Relaxed structures from a DFT study of Ti(CH3CH(CH3)O)(CH3C(CH3)O) adsorbed on Si-terminated C49-TiSi2(021) (axes a < c < b)

They can include metastable forms and reference structures, such as a clean host or a free molecule. Learned potentials proposed many of the starting structures, and made any amorphous part.

A slab (C6H13O2Si60Ti31), relaxed in rev-vdW-DF2 with the first 50 atoms held:
112
Lattice="11.7086 0 0 -1.6479 11.592 0 0 0 27.5" pbc="T T F"
Si 1.822 2.099 6
Si 10.859 4.418 6
Si 8.188 6.736 6
Si 5.517 9.055 6
Si 2.845 11.373 6
Si 8.806 2.053 6.371
Si 6.135 4.371 6.371
Si 3.464 6.689 6.371
Si 0.793 9.008 6.371
Si 9.83 11.326 6.371
Ti 7.108 0.096 7.026
Ti 4.437 2.414 7.026
Ti 1.766 4.732 7.026
Ti -0.906 7.051 7.026
Ti 8.132 9.369 7.026
Ti 11.299 2.226 7.299
Ti 8.627 4.544 7.299
Ti 5.956 6.863 7.299
Ti 3.285 9.181 7.299
Ti 0.614 11.499 7.299
Si 9.6 0.269 7.954
Si 6.929 2.587 7.954
Si 4.258 4.906 7.954
Si 1.586 7.224 7.954
Si -1.085 9.543 7.954
Si 4.876 0.222 8.325
Si 2.205 2.541 8.325
Si -0.466 4.859 8.325
Si 8.571 7.177 8.325
Si 5.9 9.496 8.325
Si 0.732 0.844 9.162
Si 9.77 3.162 9.162
Si 7.098 5.481 9.162
Si 4.427 7.799 9.162
Si 1.756 10.117 9.162
Si 7.717 0.797 9.533
Si 5.045 3.115 9.533
Si 2.374 5.434 9.533
Si -0.297 7.752 9.533
Si 8.74 10.07 9.533
Ti 3.347 1.158 10.188
Ti 0.676 3.477 10.188
Ti 9.713 5.795 10.188
Ti 7.042 8.114 10.188
Ti 4.371 10.432 10.188
Ti 10.209 0.97 10.46
Ti 7.538 3.289 10.46
Ti 4.866 5.607 10.46
Ti 2.195 7.926 10.46
Ti -0.476 10.244 10.46
Si 0.492 5.979 11.132
Si 6.872 10.602 11.133
Si 5.845 1.349 11.151
Si 3.185 3.657 11.151
Si 9.536 8.289 11.157
Si 1.128 1.298 11.502
Si 10.187 3.611 11.468
Si 7.512 5.957 11.502
Si 4.812 8.277 11.469
Si 2.15 10.573 11.502
Si 8.674 1.928 12.295
Si 3.359 6.54 12.295
Si 0.684 8.886 12.327
Si 9.725 11.202 12.329
Si 6.103 4.333 12.481
Si 3.917 1.811 12.753
Si 1.271 4.168 12.767
Si 10.292 6.467 12.822
Si 7.626 8.781 12.821
Si 4.967 11.119 12.773
Ti 11.216 2.183 13.299
Ti 8.705 4.458 13.28
Ti 5.86 6.928 13.279
Ti 3.253 9.095 13.302
Ti 0.558 11.435 13.348
Ti 6.418 2.08 13.623
Ti 3.829 4.326 13.625
Ti 1.137 6.684 13.602
Ti 10.158 9.005 13.644
Ti 7.481 11.34 13.602
Si 1.879 2.391 14.315
Si -0.512 4.75 14.329
Si 5.801 9.434 14.329
Si 3.123 11.474 14.327
Si 8.455 7.044 14.47
Si 8.876 2.16 14.591
Si 3.561 6.772 14.59
Si 0.901 9.099 14.64
Si 9.907 11.448 14.643
Si 6.859 5.205 14.83
O 5.204 3.323 15.253
Ti 3.941 1.863 15.525
C 5.949 4.168 16.242
H 7.482 2.635 16.54
H 4.246 5.506 16.55
C 6.819 3.289 17.123
C 4.974 4.921 17.128
O 3.517 1.521 17.221
H 0.367 10.886 17.401
H 0.846 1.565 17.511
H 6.186 2.657 17.77
H 7.448 3.923 17.765
H 4.421 4.214 17.77
H 5.531 5.616 17.775
H 1.947 10.665 18.203
C 0.968 11.158 18.283
C 2.779 1.079 18.355
C 1.446 1.815 18.401
H 1.6 2.903 18.418
H 3.379 1.344 19.246
H 0.457 10.784 19.183
H 0.879 1.525 19.298

A slab (C6H13O2Si60Ti31), relaxed in rev-vdW-DF2 with the first 50 atoms held:
112
Lattice="11.7086 0 0 -1.6479 11.592 0 0 0 27.5" pbc="T T F"
Si 1.822 2.099 6
Si 10.859 4.418 6
Si 8.188 6.736 6
Si 5.517 9.055 6
Si 2.845 11.373 6
Si 8.806 2.053 6.371
Si 6.135 4.371 6.371
Si 3.464 6.689 6.371
Si 0.793 9.008 6.371
Si 9.83 11.326 6.371
Ti 7.108 0.096 7.026
Ti 4.437 2.414 7.026
Ti 1.766 4.732 7.026
Ti -0.906 7.051 7.026
Ti 8.132 9.369 7.026
Ti 11.299 2.226 7.299
Ti 8.627 4.544 7.299
Ti 5.956 6.863 7.299
Ti 3.285 9.181 7.299
Ti 0.614 11.499 7.299
Si 9.6 0.269 7.954
Si 6.929 2.587 7.954
Si 4.258 4.906 7.954
Si 1.586 7.224 7.954
Si -1.085 9.543 7.954
Si 4.876 0.222 8.325
Si 2.205 2.541 8.325
Si -0.466 4.859 8.325
Si 8.571 7.177 8.325
Si 5.9 9.496 8.325
Si 0.732 0.844 9.162
Si 9.77 3.162 9.162
Si 7.098 5.481 9.162
Si 4.427 7.799 9.162
Si 1.756 10.117 9.162
Si 7.717 0.797 9.533
Si 5.045 3.115 9.533
Si 2.374 5.434 9.533
Si -0.297 7.752 9.533
Si 8.74 10.07 9.533
Ti 3.347 1.158 10.188
Ti 0.676 3.477 10.188
Ti 9.713 5.795 10.188
Ti 7.042 8.114 10.188
Ti 4.371 10.432 10.188
Ti 10.209 0.97 10.46
Ti 7.538 3.289 10.46
Ti 4.866 5.607 10.46
Ti 2.195 7.926 10.46
Ti -0.476 10.244 10.46
Si 0.493 5.977 11.133
Si 6.873 10.602 11.132
Si 5.843 1.349 11.151
Si 3.184 3.658 11.151
Si 9.536 8.29 11.157
Si 1.128 1.298 11.502
Si 10.188 3.61 11.469
Si 7.512 5.957 11.502
Si 4.813 8.276 11.468
Si 2.149 10.573 11.502
Si 8.673 1.928 12.295
Si 3.359 6.541 12.295
Si 0.684 8.886 12.329
Si 9.725 11.201 12.327
Si 6.103 4.334 12.481
Si 3.913 1.814 12.753
Si 1.272 4.164 12.773
Si 10.292 6.468 12.821
Si 7.625 8.781 12.822
Si 4.971 11.119 12.767
Ti 11.218 2.182 13.302
Ti 8.705 4.458 13.279
Ti 5.86 6.927 13.28
Ti 3.254 9.093 13.299
Ti 0.558 11.435 13.348
Ti 6.415 2.081 13.625
Ti 3.827 4.329 13.623
Ti 1.137 6.684 13.602
Ti 10.158 9.006 13.644
Ti 7.481 11.34 13.603
Si 1.883 2.388 14.327
Si -0.514 4.753 14.329
Si 5.798 9.435 14.329
Si 3.126 11.47 14.314
Si 8.455 7.044 14.47
Si 8.875 2.16 14.59
Si 3.561 6.773 14.591
Si 0.904 9.101 14.643
Si 9.906 11.447 14.641
Si 6.859 5.205 14.829
O 5.231 3.299 15.252
Ti 3.963 1.844 15.526
C 5.961 4.157 16.242
H 4.224 5.455 16.538
H 7.53 2.664 16.552
C 6.846 3.301 17.128
C 4.968 4.894 17.122
O 3.699 1.37 17.222
H 0.18 11.031 17.395
H 2.647 10.359 17.513
H 6.224 2.652 17.77
H 7.453 3.951 17.776
H 4.433 4.179 17.771
H 5.505 5.609 17.762
H 1.283 0.939 18.195
C 1.968 0.083 18.277
C 3.414 0.556 18.354
C 2.763 10.996 18.404
H 3.795 11.373 18.427
H 3.545 1.198 19.246
H 0.056 11.098 19.176
H 2.593 10.382 19.3

A slab (C6H13O2Si60Ti31), relaxed in rev-vdW-DF2 with the first 50 atoms held:
112
Lattice="11.7086 0 0 -1.6479 11.592 0 0 0 27.5" pbc="T T F"
Si 1.822 2.099 6
Si 10.859 4.418 6
Si 8.188 6.736 6
Si 5.517 9.055 6
Si 2.845 11.373 6
Si 8.806 2.053 6.371
Si 6.135 4.371 6.371
Si 3.464 6.689 6.371
Si 0.793 9.008 6.371
Si 9.83 11.326 6.371
Ti 7.108 0.096 7.026
Ti 4.437 2.414 7.026
Ti 1.766 4.732 7.026
Ti -0.906 7.051 7.026
Ti 8.132 9.369 7.026
Ti 11.299 2.226 7.299
Ti 8.627 4.544 7.299
Ti 5.956 6.863 7.299
Ti 3.285 9.181 7.299
Ti 0.614 11.499 7.299
Si 9.6 0.269 7.954
Si 6.929 2.587 7.954
Si 4.258 4.906 7.954
Si 1.586 7.224 7.954
Si -1.085 9.543 7.954
Si 4.876 0.222 8.325
Si 2.205 2.541 8.325
Si -0.466 4.859 8.325
Si 8.571 7.177 8.325
Si 5.9 9.496 8.325
Si 0.732 0.844 9.162
Si 9.77 3.162 9.162
Si 7.098 5.481 9.162
Si 4.427 7.799 9.162
Si 1.756 10.117 9.162
Si 7.717 0.797 9.533
Si 5.045 3.115 9.533
Si 2.374 5.434 9.533
Si -0.297 7.752 9.533
Si 8.74 10.07 9.533
Ti 3.347 1.158 10.188
Ti 0.676 3.477 10.188
Ti 9.713 5.795 10.188
Ti 7.042 8.114 10.188
Ti 4.371 10.432 10.188
Ti 10.209 0.97 10.46
Ti 7.538 3.289 10.46
Ti 4.866 5.607 10.46
Ti 2.195 7.926 10.46
Ti -0.476 10.244 10.46
Si 3.177 3.647 11.132
Si 6.859 10.614 11.133
Si 5.841 1.334 11.156
Si 0.501 5.986 11.151
Si 9.551 8.294 11.152
Si 1.117 1.322 11.468
Si 10.163 3.618 11.502
Si 7.494 5.935 11.502
Si 4.846 8.247 11.468
Si 2.17 10.594 11.502
Si 8.698 1.931 12.328
Si 6.029 4.246 12.325
Si 3.331 6.564 12.295
Si 9.725 11.177 12.294
Si 0.76 8.97 12.481
Si 3.931 1.826 12.82
Si 1.273 4.165 12.772
Si 10.281 6.45 12.757
Si 7.638 8.801 12.773
Si 4.95 11.104 12.821
Ti 11.267 2.141 13.302
Ti 8.572 4.48 13.347
Ti 5.874 6.819 13.301
Ti 3.364 9.094 13.278
Ti 0.518 11.566 13.278
Ti 6.463 2.05 13.643
Ti 3.786 4.385 13.602
Ti 1.075 6.717 13.621
Ti 10.196 8.963 13.63
Ti 7.503 11.321 13.602
Si 2.106 2.479 14.328
Si -0.571 4.524 14.324
Si 8.245 7.023 14.326
Si 5.853 9.388 14.329
Si 4.76 0.09 14.469
Si 8.915 2.146 14.642
Si 6.211 4.491 14.639
Si 3.532 6.798 14.59
Si 9.926 11.41 14.589
Si 1.52 9.841 14.825
O -0.152 7.974 15.257
Ti 10.313 6.499 15.537
C 0.607 8.814 16.241
H 2.112 7.254 16.532
H -1.064 10.191 16.555
C 1.471 7.927 17.118
C -0.351 9.584 17.129
O 9.96 6.126 17.242
H 8.469 3.945 17.47
H 7.408 5.373 17.601
H 2.123 8.554 17.746
H 0.836 7.314 17.779
H -0.921 8.887 17.765
H 0.222 10.26 17.782
C 8.176 4.78 18.123
C 9.378 5.656 18.451
H 8.273 7.481 18.816
H 7.736 4.367 19.043
H 10.15 5.046 18.961
C 9.015 6.849 19.328
H 9.903 7.458 19.549
H 8.587 6.507 20.281

A slab (C6H13O2Si60Ti31), relaxed in rev-vdW-DF2 with the first 50 atoms held:
112
Lattice="11.7086 0 0 -1.6479 11.592 0 0 0 27.5" pbc="T T F"
Si 1.822 2.099 6
Si 10.859 4.418 6
Si 8.188 6.736 6
Si 5.517 9.055 6
Si 2.845 11.373 6
Si 8.806 2.053 6.371
Si 6.135 4.371 6.371
Si 3.464 6.689 6.371
Si 0.793 9.008 6.371
Si 9.83 11.326 6.371
Ti 7.108 0.096 7.026
Ti 4.437 2.414 7.026
Ti 1.766 4.732 7.026
Ti -0.906 7.051 7.026
Ti 8.132 9.369 7.026
Ti 11.299 2.226 7.299
Ti 8.627 4.544 7.299
Ti 5.956 6.863 7.299
Ti 3.285 9.181 7.299
Ti 0.614 11.499 7.299
Si 9.6 0.269 7.954
Si 6.929 2.587 7.954
Si 4.258 4.906 7.954
Si 1.586 7.224 7.954
Si -1.085 9.543 7.954
Si 4.876 0.222 8.325
Si 2.205 2.541 8.325
Si -0.466 4.859 8.325
Si 8.571 7.177 8.325
Si 5.9 9.496 8.325
Si 0.732 0.844 9.162
Si 9.77 3.162 9.162
Si 7.098 5.481 9.162
Si 4.427 7.799 9.162
Si 1.756 10.117 9.162
Si 7.717 0.797 9.533
Si 5.045 3.115 9.533
Si 2.374 5.434 9.533
Si -0.297 7.752 9.533
Si 8.74 10.07 9.533
Ti 3.347 1.158 10.188
Ti 0.676 3.477 10.188
Ti 9.713 5.795 10.188
Ti 7.042 8.114 10.188
Ti 4.371 10.432 10.188
Ti 10.209 0.97 10.46
Ti 7.538 3.289 10.46
Ti 4.866 5.607 10.46
Ti 2.195 7.926 10.46
Ti -0.476 10.244 10.46
Si 5.849 1.329 11.133
Si 9.53 8.296 11.132
Si 3.172 3.668 11.153
Si 0.513 5.976 11.151
Si 6.864 10.608 11.156
Si 1.126 1.299 11.502
Si 10.165 3.616 11.502
Si 7.517 5.928 11.469
Si 4.841 8.276 11.502
Si 2.14 10.595 11.468
Si 8.701 1.928 12.327
Si 6.002 4.246 12.294
Si 0.688 8.859 12.295
Si 9.721 11.204 12.326
Si 3.431 6.652 12.481
Si 3.944 1.846 12.772
Si 1.243 4.131 12.757
Si 10.31 6.483 12.773
Si 7.621 8.786 12.82
Si 4.954 11.1 12.821
Ti 11.242 2.162 13.347
Ti 8.548 4.501 13.302
Ti 6.035 6.777 13.278
Ti 3.188 9.247 13.278
Ti 0.582 11.412 13.301
Ti 6.457 2.066 13.602
Ti 3.744 4.401 13.629
Ti 1.157 6.646 13.622
Ti 10.174 9.002 13.602
Ti 7.486 11.324 13.643
Si 4.776 0.161 14.329
Si 2.098 2.196 14.325
Si 10.925 4.707 14.325
Si 8.524 7.071 14.328
Si 5.785 9.363 14.469
Si 8.882 2.172 14.641
Si 6.205 4.478 14.589
Si 0.89 9.09 14.59
Si 9.937 11.418 14.639
Si 4.187 7.527 14.826
O 2.567 5.615 15.255
Ti 1.29 4.17 15.537
C 3.295 6.48 16.241
H 1.551 7.768 16.537
H 4.877 5 16.551
C 4.188 5.634 17.127
C 2.3 7.215 17.12
O 0.988 3.763 17.245
H 0.092 1.237 17.505
H 10.459 2.406 17.608
H 3.574 4.982 17.771
H 4.792 6.291 17.771
H 1.772 6.499 17.774
H 2.835 7.937 17.755
C 11.331 2.003 18.142
H 2.384 1.853 18.497
C 0.622 3.109 18.453
H 10.984 1.524 19.07
C 1.879 2.588 19.142
H 0.141 3.872 19.093
H 2.578 3.408 19.355
H 1.617 2.101 20.092

A slab (C6H13O2Si60Ti31), relaxed in rev-vdW-DF2 with the first 50 atoms held:
112
Lattice="11.7086 0 0 -1.6479 11.592 0 0 0 27.5" pbc="T T F"
Si 1.822 2.099 6
Si 10.859 4.418 6
Si 8.188 6.736 6
Si 5.517 9.055 6
Si 2.845 11.373 6
Si 8.806 2.053 6.371
Si 6.135 4.371 6.371
Si 3.464 6.689 6.371
Si 0.793 9.008 6.371
Si 9.83 11.326 6.371
Ti 7.108 0.096 7.026
Ti 4.437 2.414 7.026
Ti 1.766 4.732 7.026
Ti -0.906 7.051 7.026
Ti 8.132 9.369 7.026
Ti 11.299 2.226 7.299
Ti 8.627 4.544 7.299
Ti 5.956 6.863 7.299
Ti 3.285 9.181 7.299
Ti 0.614 11.499 7.299
Si 9.6 0.269 7.954
Si 6.929 2.587 7.954
Si 4.258 4.906 7.954
Si 1.586 7.224 7.954
Si -1.085 9.543 7.954
Si 4.876 0.222 8.325
Si 2.205 2.541 8.325
Si -0.466 4.859 8.325
Si 8.571 7.177 8.325
Si 5.9 9.496 8.325
Si 0.732 0.844 9.162
Si 9.77 3.162 9.162
Si 7.098 5.481 9.162
Si 4.427 7.799 9.162
Si 1.756 10.117 9.162
Si 7.717 0.797 9.533
Si 5.045 3.115 9.533
Si 2.374 5.434 9.533
Si -0.297 7.752 9.533
Si 8.74 10.07 9.533
Ti 3.347 1.158 10.188
Ti 0.676 3.477 10.188
Ti 9.713 5.795 10.188
Ti 7.042 8.114 10.188
Ti 4.371 10.432 10.188
Ti 10.209 0.97 10.46
Ti 7.538 3.289 10.46
Ti 4.866 5.607 10.46
Ti 2.195 7.926 10.46
Ti -0.476 10.244 10.46
Si 5.85 1.329 11.132
Si 9.53 8.296 11.133
Si 3.172 3.668 11.151
Si 0.513 5.976 11.151
Si 6.864 10.608 11.157
Si 1.126 1.299 11.502
Si 10.165 3.616 11.502
Si 7.517 5.929 11.469
Si 4.841 8.275 11.502
Si 2.141 10.594 11.468
Si 8.701 1.928 12.326
Si 6.002 4.246 12.295
Si 0.688 8.859 12.295
Si 9.721 11.204 12.329
Si 3.431 6.652 12.481
Si 3.947 1.845 12.768
Si 1.242 4.132 12.753
Si 10.309 6.483 12.772
Si 7.62 8.786 12.821
Si 4.954 11.099 12.822
Ti 11.243 2.162 13.349
Ti 8.546 4.5 13.302
Ti 6.034 6.777 13.279
Ti 3.188 9.246 13.28
Ti 0.582 11.412 13.3
Ti 6.457 2.066 13.602
Ti 3.744 4.399 13.625
Ti 1.156 6.646 13.624
Ti 10.174 9.002 13.602
Ti 7.486 11.324 13.644
Si 4.775 0.161 14.329
Si 2.102 2.197 14.316
Si 10.919 4.707 14.326
Si 8.524 7.071 14.329
Si 5.784 9.362 14.47
Si 8.882 2.173 14.64
Si 6.203 4.479 14.59
Si 0.889 9.091 14.59
Si 9.939 11.419 14.643
Si 4.187 7.523 14.83
O 2.555 5.621 15.253
Ti 1.288 4.165 15.526
C 3.288 6.477 16.242
H 1.558 7.783 16.541
H 4.851 4.977 16.55
C 4.169 5.617 17.128
C 2.297 7.216 17.123
O 0.992 3.707 17.221
H 10.56 2.086 17.428
H 1.18 1.04 17.492
H 3.546 4.971 17.77
H 4.78 6.264 17.775
H 1.759 6.502 17.77
H 2.838 7.927 17.766
H 10.268 3.648 18.243
C 10.814 2.696 18.31
C 1.415 1.646 18.381
H 2.494 1.858 18.381
C 0.609 2.939 18.357
H 10.483 2.162 19.212
H 0.857 3.547 19.248
H 1.171 1.06 19.279
